Relaxed structures: LuTlPo2

Films of LuTlPo2 were cut with (10-10) or (11-20) faces. Each has the bulk's composition, and bare surfaces. Indices refer to the conventional cell of the ordered crystal (R-3m). The in-plane lattice was held at the bulk's, and all atoms relaxed.

LuTlPo2 (R-3m), relaxed in PBEsol (VASP):
{"group": "R-3m", "cell": {"a": 4.401, "c": 24.466}, "sites": [["Lu", "3a", 0, 0, 0], ["Po", "6c", 0, 0, 0.2606], ["Tl", "3b", 0, 0, 0.5]]}

LuTlPo2 (R-3m), relaxed in optB88-vdW (SIESTA):
{"group": "R-3m", "cell": {"a": 4.49, "c": 25.045}, "sites": [["Lu", "3a", 0, 0, 0], ["Po", "6c", 0, 0, 0.2624], ["Tl", "3b", 0, 0, 0.5]]}

The (11-20) surface of LuTlPo2 (R-3m), 13.2 Å film, relaxed in r2SCAN (VASP):
24
Lattice="8.6891 -0.0012 0 -2.3139 7.4155 0 0 0 24.0104" pbc="T T F"
Po 1.103 1.909 6.179
Po 5.272 5.506 6.179
Tl 4.345 -0.001 6.44
Lu -1.157 3.708 6.958
Tl 3.188 3.707 8.229
Lu 0 0 8.361
Po 6.128 1.817 8.775
Po 0.247 5.597 8.775
Po 1.265 1.751 10.758
Po 5.11 5.663 10.758
Lu -1.157 3.708 11.072
Tl 4.345 -0.001 11.221
Tl 3.188 3.707 12.789
Lu 0 0 12.939
Po 6.267 1.955 13.253
Po 0.108 5.459 13.253
Po 1.404 1.889 15.236
Po 4.971 5.525 15.236
Lu -1.157 3.708 15.649
Tl 4.345 -0.001 15.781
Lu 0 0 17.052
Tl 3.188 3.707 17.571
Po 6.429 1.798 17.831
Po -0.054 5.616 17.831

The (11-20) surface of LuTlPo2 (R-3m), 13.2 Å film, relaxed in PBEsol (VASP):
24
Lattice="8.5391 0.002 0 -2.2713 7.2789 0 0 0 24.0104" pbc="T T F"
Po 1.129 1.864 6.287
Po 5.139 5.417 6.287
Tl 4.27 0.001 6.558
Lu -1.136 3.639 7.046
Tl 3.134 3.64 8.313
Lu 0 0 8.44
Po 5.99 1.786 8.858
Po 0.278 5.495 8.858
Po 1.287 1.731 10.768
Po 4.981 5.55 10.768
Lu -1.136 3.639 11.097
Tl 4.27 0.001 11.235
Tl 3.134 3.64 12.776
Lu 0 0 12.914
Po 6.117 1.91 13.242
Po 0.151 5.371 13.242
Po 1.414 1.856 15.152
Po 4.854 5.425 15.152
Lu -1.136 3.639 15.571
Tl 4.27 0.001 15.698
Lu 0 0 16.965
Tl 3.134 3.64 17.453
Po 6.275 1.777 17.723
Po -0.007 5.504 17.723

The (11-20) surface of LuTlPo2 (R-3m), 13.2 Å film, relaxed in optB88-vdW (SIESTA):
24
Lattice="8.7418 0.012 0 -2.3167 7.4243 0 0 0 24.0104" pbc="T T F"
Po 1.105 1.905 6.16
Po 5.32 5.531 6.16
Tl 4.371 0.006 6.417
Lu -1.158 3.712 6.962
Tl 3.213 3.718 8.233
Lu 0 0 8.341
Po 6.177 1.829 8.794
Po 0.248 5.607 8.794
Po 1.271 1.76 10.74
Po 5.154 5.676 10.74
Lu -1.158 3.712 11.098
Tl 4.371 0.006 11.23
Tl 3.213 3.718 12.78
Lu 0 0 12.912
Po 6.312 1.964 13.271
Po 0.113 5.472 13.271
Po 1.406 1.895 15.216
Po 5.019 5.541 15.216
Lu -1.158 3.712 15.67
Tl 4.371 0.006 15.778
Lu 0 0 17.048
Tl 3.213 3.718 17.593
Po 6.478 1.819 17.851
Po -0.053 5.618 17.851
